Relaxed structures: amorphous As42Te58

A learned potential made each cell by melting and quenching, and set its density. DFT then relaxed only the atoms.

A cell of the glass (As34Te47), relaxed in r2SCAN-D3:
81
Lattice="13.7695 0 0 0 13.7695 0 0 0 13.7695" pbc="T T T"
Te 2.845 0.371 0.137
Te 5.387 4.006 0.161
As 1.976 6.12 0.431
As 4.435 6.399 0.857
As 0.104 2.55 1.102
Te 8.696 10.124 1.124
As 10.215 1.795 1.538
Te 3.798 9.389 1.484
Te 6.153 0.636 1.601
Te 7.945 6.869 1.69
Te 13.337 12.621 1.708
As 7.38 4.215 1.846
As 1.341 0.725 2.243
Te 11.161 5.126 2.216
Te 1.499 4.389 2.37
Te 13.625 8.251 2.661
As 12.107 2.769 2.843
As 4.36 2.034 2.921
As 9.866 13.592 2.915
As 4.096 6.014 3.304
Te 2.656 11.089 3.325
As 5.711 4.119 3.666
As 6.742 13.101 3.846
As 12.118 13.377 3.942
As 11.99 6.747 4.111
Te 5.676 8.017 4.083
As 11.526 11.056 4.541
As 1.349 9.103 4.639
Te 8.485 1.043 4.788
Te 4.522 0.307 4.929
As 13.59 5.244 5.239
Te 8.453 5.774 5.23
Te 1.529 1.688 5.586
Te 8.318 9.533 5.908
As 4.319 9.294 5.966
As 13.43 10.346 5.972
As 6.506 4.233 6.113
As 6.103 10.999 6.298
As 11.873 4.041 6.574
Te 0.919 12.597 6.592
Te 4.119 5.453 6.685
Te 10.335 11.748 6.772
Te 0.66 7.015 6.991
Te 12.099 0.189 7.303
As 9.968 5.452 7.309
Te 6.341 1.065 7.747
As 11.027 7.717 7.667
Te 9.655 1.78 8.097
Te 4.986 8.086 8.238
Te 1.9 2.061 8.29
Te 8.614 8.496 8.472
As 4.007 0.399 8.823
Te 12.959 4.759 8.931
Te 1.509 9.724 8.941
Te 5.565 10.885 8.86
As 4.243 4.336 9.107
Te 6.821 4.79 9.333
As 12.764 9.867 9.579
As 11.25 6.603 9.873
As 7.217 2.201 9.979
As 1.901 12.208 10.144
Te 11.459 2.357 10.162
Te 9.531 12.366 10.268
Te 3.065 6.336 10.394
As 13.127 7.832 10.969
Te 4.841 1.438 11.052
Te 13.296 12.047 11.143
As 9.447 10.02 11.444
Te 1.186 0.919 11.793
Te 9.912 3.925 11.839
Te 3.756 11.255 11.791
Te 6.133 8.356 11.989
Te 8.622 0.173 12.322
Te 2.137 4.378 12.251
Te 12.725 4.459 12.327
Te 8.261 6.766 12.728
As 7.377 10.595 12.653
Te 2.088 9.476 13.057
Te 11.862 7.879 13.292
As 10.907 10.381 13.444
Te 11.266 0.175 13.516

A cell of the glass (As34Te47), relaxed in r2SCAN-D3:
81
Lattice="13.7695 0 0 0 13.7695 0 0 0 13.7695" pbc="T T T"
Te 11.298 11.535 0.109
As 13.365 1.691 0.35
Te 0.554 6.465 0.307
Te 5.137 12.498 0.288
Te 11.396 3.49 0.355
As 3.215 9.297 0.525
As 0.759 9.075 0.829
Te 1.58 3.275 0.9
As 3.797 6.897 0.927
Te 9.629 1.464 0.99
As 3.469 1.338 1.108
Te 6.474 6.949 1.239
As 7.085 9.493 1.409
Te 5.417 2.909 1.713
Te 1.194 12.075 2.256
Te 8.897 12.053 2.563
As 6.261 12.657 2.682
As 0.654 6.262 3.011
As 5.329 10.36 2.962
Te 11.24 6.53 3.188
Te 13.487 0.403 3.266
As 0.713 8.712 3.27
Te 11.834 9.191 3.277
As 8.619 9.545 3.374
As 4.183 1.354 3.53
Te 3.252 7.111 3.472
Te 5.917 5.549 4.268
Te 8.449 4.502 4.515
Te 2.433 2.924 4.696
Te 8.188 1.73 4.773
Te 11.918 3.226 4.77
As 6.704 9.723 4.953
Te 3.337 12.309 4.97
Te 11.286 12.788 5.01
As 11.545 5.68 5.725
Te 7.148 12.17 5.735
Te 0.879 11.185 5.864
Te 0.196 6.771 6.078
As 10.209 1.925 6.447
As 13.308 13.417 6.589
Te 4.765 4.806 6.723
Te 10.495 9.231 6.719
Te 3.543 8.791 6.812
Te 2.433 1.564 7.137
As 4.9 12.315 7.136
Te 5.179 1.215 7.213
As 10.04 11.734 7.319
As 1.314 5.091 7.828
Te 9.17 3.864 7.904
Te 13.01 3.452 8.131
As 1.407 9.689 8.074
Te 6.51 6.309 8.259
Te 12.109 12.515 8.744
As 9.149 8.46 8.841
As 4.611 7.932 9.08
Te 2.248 11.93 9.311
As 10.822 6.738 9.495
As 5.939 9.951 9.556
Te 7.871 13.453 9.64
As 3.525 3.563 9.758
Te 1.056 6.393 10.065
As 5.921 2.924 10.151
Te 10.13 2.74 10.293
As 12.444 4.05 10.634
As 10.022 9.951 10.607
As 5.585 0.523 10.687
Te 12.324 8.586 10.652
As 4.153 11.088 10.915
Te 2.576 1.352 10.984
Te 13.563 1.675 11.309
Te 3.565 5.305 11.641
Te 9.366 6.125 11.58
Te 2.733 9.023 11.748
Te 6.374 8.722 11.853
Te 13.301 11.497 12.005
As 8.258 12.529 12.098
As 8.966 8.61 12.394
Te 6.091 4.108 12.481
As 10.345 13.693 12.737
As 6.691 0.512 12.918
Te 1.569 12.832 13.353

A cell of the glass (As34Te47), relaxed in r2SCAN-D3:
81
Lattice="13.7695 0 0 0 13.7695 0 0 0 13.7695" pbc="T T T"
As 2.864 12.232 0.179
As 7.823 2.791 0.501
Te 5.487 12.366 0.466
Te 2.268 2.528 0.679
Te 4.542 8.136 0.653
As 11.106 10.509 0.855
As 3.033 5.095 0.95
Te 7.991 8.533 1.218
Te 9.326 0.188 1.291
As 13.43 10.782 1.627
Te 12.916 5.525 1.695
As 5.717 2.298 1.862
Te 9.272 4.089 2.26
As 10.921 1.979 2.392
Te 5.223 4.798 2.447
As 10.339 8.736 2.41
As 12.503 12.879 2.578
As 0.64 2.269 2.703
As 1.05 13.624 2.912
Te 1.588 5.925 3.012
As 3.25 10.675 2.965
As 4.218 8.391 3.254
As 6.394 9.553 3.654
As 13.184 9.691 3.899
Te 9.589 10.834 3.946
Te 6.897 1.326 4.039
As 5.285 11.803 3.953
As 2.325 2.925 4.4
As 11.973 11.662 4.825
Te 10.782 1.213 4.899
Te 1.628 10.701 5.067
Te 3.522 0.626 5.178
Te 7.156 6.386 5.322
As 1.037 13.427 5.365
Te 12.164 3.725 5.497
Te 10.68 6.888 5.658
Te 13.496 6.549 5.847
As 6.565 8.906 6.027
As 0.599 2.479 6.149
Te 4.643 5.405 6.377
Te 3.128 7.661 6.399
As 8.95 9.589 6.463
Te 6.347 2.389 6.577
Te 5.125 11.665 6.591
Te 8.66 3.827 7.149
Te 8.207 11.959 7.341
As 1.883 4.053 7.613
As 10.76 6.701 8.296
Te 12.824 13.356 8.324
Te 12.315 8.862 8.365
Te 9.712 1.562 8.511
Te 0.967 11.335 8.575
As 3.097 8.676 8.895
Te 2.378 1.958 9.095
Te 8.723 8.159 9.054
As 6.79 6.318 9.182
As 5.466 9.38 9.199
Te 10.51 12.143 9.2
Te 0.372 5.449 9.28
Te 4.956 2.859 9.909
Te 11.71 2.738 10.008
As 6.384 13.106 10.013
Te 3.358 6.604 10.469
Te 7.891 4.377 10.601
As 4.706 11.307 10.586
As 13.063 8.458 10.823
As 5.759 7.629 10.987
Te 0.232 10.939 11.243
Te 0.979 3.784 11.547
Te 8.168 12.027 11.629
As 5.395 0.892 11.713
Te 2.873 0.055 11.79
Te 10.896 9.323 12.24
As 6.134 10.528 12.477
Te 10.736 2.94 12.584
As 10.76 0.314 12.786
Te 13.698 6.11 12.927
Te 9.214 7.022 12.946
Te 2.615 9.723 12.955
Te 6.786 5.067 13.122
Te 13.24 13.69 13.486

A cell of the glass (As34Te47), relaxed in r2SCAN-D3:
81
Lattice="13.7695 0 0 0 13.7695 0 0 0 13.7695" pbc="T T T"
As 4.495 5.851 0.138
As 0.925 2.243 0.435
As 8.837 12.341 0.468
As 10.136 0.771 0.62
Te 12.247 3.276 0.692
As 4.344 3.388 0.757
As 8.406 2.479 1.304
Te 0.981 11.999 1.315
As 13.41 5.532 1.355
As 11.503 7.126 1.484
Te 10.699 10.917 1.705
As 2.13 3.975 1.762
Te 3.758 0.189 1.957
Te 3.083 9.158 2.002
As 0.123 0.575 2.14
Te 4.875 6.981 2.539
As 13.058 8.826 2.484
As 1.316 7.333 2.655
As 7.454 12.981 3.215
Te 5.726 1.182 3.619
Te 5.991 10.852 3.635
Te 9.473 2.916 3.717
Te 8.459 7.414 3.672
As 1.927 0.616 3.808
Te 7.117 5.013 3.769
As 10.825 6.338 3.763
Te 10.818 0.487 4.072
As 2.142 3.07 4.077
Te 13.298 3.375 4.275
Te 12.031 8.462 4.899
Te 0.196 11.289 4.851
As 8.712 13.339 5.326
Te 1.298 6.934 5.353
As 4.386 11.975 5.363
Te 9.782 10.953 5.478
As 3.749 5.835 5.616
Te 2.816 9.81 5.721
Te 5.038 7.999 6.331
As 6.707 2.411 6.442
Te 13.176 4.335 6.909
As 6.776 4.842 6.859
As 12.846 12.38 6.865
As 9.268 4.924 7.067
Te 6.14 11.53 7.272
Te 4.254 2.131 7.418
Te 1.369 13.387 7.509
Te 9.219 7.46 7.762
Te 8.687 1.581 8.014
Te 3.363 4.708 8.035
As 12.03 7.545 8.329
Te 9.646 11.045 8.307
Te 12.248 2.232 8.449
Te 12.337 10.327 8.812
Te 1.173 7.24 8.875
Te 1.969 9.91 9.054
As 0.876 1.519 9.241
As 9.104 3.831 9.292
As 6.666 4.243 9.488
Te 4.705 12.437 9.512
Te 11.284 6.317 10.535
As 7.025 6.426 10.503
As 6.768 0.16 10.61
Te 4.514 7.082 10.614
Te 6.85 10.346 10.804
Te 13.426 4.631 11.028
Te 0.118 0.274 11.434
As 6.243 2.371 11.616
Te 9.908 1.153 11.762
Te 9.921 12.078 11.786
Te 1.966 9.896 11.945
Te 3.545 2.713 11.972
Te 9.091 8.952 12.041
Te 2.871 13.675 12.086
As 5.178 9.034 12.336
Te 13.081 9.439 12.744
Te 1.003 6.198 12.867
As 6.911 5.891 13.035
Te 6.089 13.752 13.104
Te 9.244 4.528 13.6
As 12.5 11.839 13.706
As 7.18 8.236 13.765

A cell of the glass (As34Te47), relaxed in r2SCAN-D3:
81
Lattice="13.7695 0 0 0 13.7695 0 0 0 13.7695" pbc="T T T"
Te 12.906 7.705 0.134
Te 4.069 9.975 0.481
Te 7.107 5.281 0.729
Te 7.436 1.683 0.816
Te 12.073 2.782 0.774
As 2.244 2.523 0.903
As 6.944 7.971 1.069
Te 11.008 11.675 1.221
Te 3.39 0.238 1.301
As 4.538 5.037 1.289
Te 7.315 11.396 1.352
As 1.129 7.865 1.848
As 1.306 5.436 2.006
Te 9.383 7.968 2.076
Te 12.504 4.989 2.416
Te 0.908 11.616 2.698
As 9.268 10.498 2.85
As 3.897 9.555 3.055
Te 8.475 2.621 3.208
Te 5.668 7.645 3.337
Te 11.923 0.673 3.442
Te 5.49 11.652 3.4
Te 4.344 3.597 3.501
As 2.359 13.518 3.68
Te 12.121 9.058 3.934
Te 0.576 1.746 3.977
Te 2.49 5.45 4.403
As 0.597 10.081 4.849
Te 8.429 0.511 5.015
Te 8.509 6.554 5.664
As 7.804 9.047 5.803
As 10.932 13.607 5.761
As 4.784 0.044 6.068
Te 11.09 3.878 6.085
As 0.004 4.605 6.135
As 11.698 8.012 6.282
Te 6.298 3.698 6.359
Te 3.66 11.25 6.397
As 13.247 11.646 6.415
Te 0.37 7.172 6.692
Te 4.22 7.954 6.796
Te 2.83 1.447 7.03
As 12.018 1.663 7.077
Te 9.405 10.797 7.054
Te 4.248 5.116 7.461
As 11.853 10.013 7.751
As 6.411 8.988 7.859
Te 6.51 13.591 8.03
Te 1.55 11.572 8.075
As 8.238 3.633 8.18
As 8.869 6.059 8.218
Te 0.577 4.239 8.786
As 10.463 1.533 8.982
As 11.872 5.184 9.024
As 6.767 6.899 9.165
As 3.692 1.518 9.507
As 4.561 12.959 9.709
Te 11.651 13.123 9.87
Te 0.456 8.534 10.113
Te 1.18 1.082 10.217
As 11.563 3.196 10.495
As 7.276 3.497 10.492
Te 11.736 7.385 10.653
Te 3.723 8.378 10.68
As 7.771 0.998 10.809
Te 9.342 11.879 10.845
Te 8.001 8.067 11.194
Te 5.89 9.899 11.286
Te 3.57 4.583 11.447
As 9.452 3.617 11.702
Te 1.396 12.442 11.66
Te 5.672 13.684 11.977
Te 1.022 5.18 12.261
As 0.688 9.41 12.603
Te 10.63 10.263 12.661
As 9.329 1.322 12.79
As 0.441 2.33 12.931
Te 10.05 5.654 13.071
As 2.572 8.028 13.373
As 4.325 3.129 13.488
Te 13.539 13.513 13.666

A cell of the glass (As34Te47), relaxed in r2SCAN-D3:
81
Lattice="13.7695 0 0 0 13.7695 0 0 0 13.7695" pbc="T T T"
As 8.793 3.799 0.202
Te 12.434 4.515 0.164
As 6.646 2.594 0.403
Te 7.54 11.081 0.608
Te 2.593 3.357 0.668
As 2.854 5.99 0.696
As 7.418 8.494 0.667
Te 4.145 0.144 0.914
As 13.245 8.237 1.101
As 13.016 12.948 1.165
Te 10.126 8.232 1.354
As 4.465 11.387 1.483
As 11.222 0.803 1.8
As 2.043 10.98 2.068
As 7.374 1.136 2.285
As 8.394 5.046 2.295
Te 5.772 5.349 2.255
Te 0.917 6.542 2.466
Te 5.979 8.052 2.834
As 10.277 12.645 3.043
As 0.457 13.476 3.254
Te 4.972 1.326 3.429
Te 12.759 1.861 3.653
Te 8.724 2.878 3.707
As 2.854 9.302 3.758
Te 9.694 9.354 3.913
Te 12.501 11.478 3.902
Te 11.936 6.199 4.281
Te 2.331 3.709 4.463
Te 4.724 10.826 4.84
Te 9.553 0.026 5.312
Te 4.305 5.526 5.432
As 8.264 6.035 5.581
As 3.355 12.923 5.61
As 10.228 7.577 5.738
Te 1.122 9.683 5.675
As 0.182 6.361 6.062
As 0.436 3.919 6.233
Te 5.765 2.23 6.351
Te 6.684 7.951 6.421
Te 10.976 3.724 6.695
Te 8.826 11.477 6.692
As 5.59 13.435 6.742
Te 13.654 13.221 6.917
As 1.975 11.63 7.223
As 2.886 1.946 7.716
Te 3.038 6.182 7.811
Te 8.703 4.86 7.885
Te 12.603 6.474 8.314
As 1.678 4.018 8.37
As 11.288 1.877 8.502
As 8.874 1.217 8.718
Te 6.021 10.277 8.95
Te 9.417 8.698 8.964
Te 0.913 0.748 9.113
As 6.941 7.783 9.059
Te 5.775 3.642 9.3
Te 9.429 12.462 9.277
Te 5.283 13.405 9.332
Te 0.302 8.594 9.395
Te 12.237 10.68 9.404
As 3.974 1.843 9.904
Te 3.658 9.294 10.161
Te 11.686 3.641 10.456
As 8.681 2.186 10.965
Te 2.444 11.458 11.184
As 12.188 0.027 11.318
Te 5.358 4.91 11.824
Te 9.688 8.504 11.82
As 11.747 10.128 11.949
As 10.838 1.912 12.169
Te 7.997 5.559 12.181
Te 1.583 6.282 12.152
Te 6.964 0.736 12.326
Te 5.294 8.503 12.482
As 0.734 3.517 12.589
Te 10.438 12.316 12.624
As 12.841 6.84 12.804
As 5.291 11.136 12.887
Te 0.506 0.522 12.987
Te 1.279 9.821 13.602
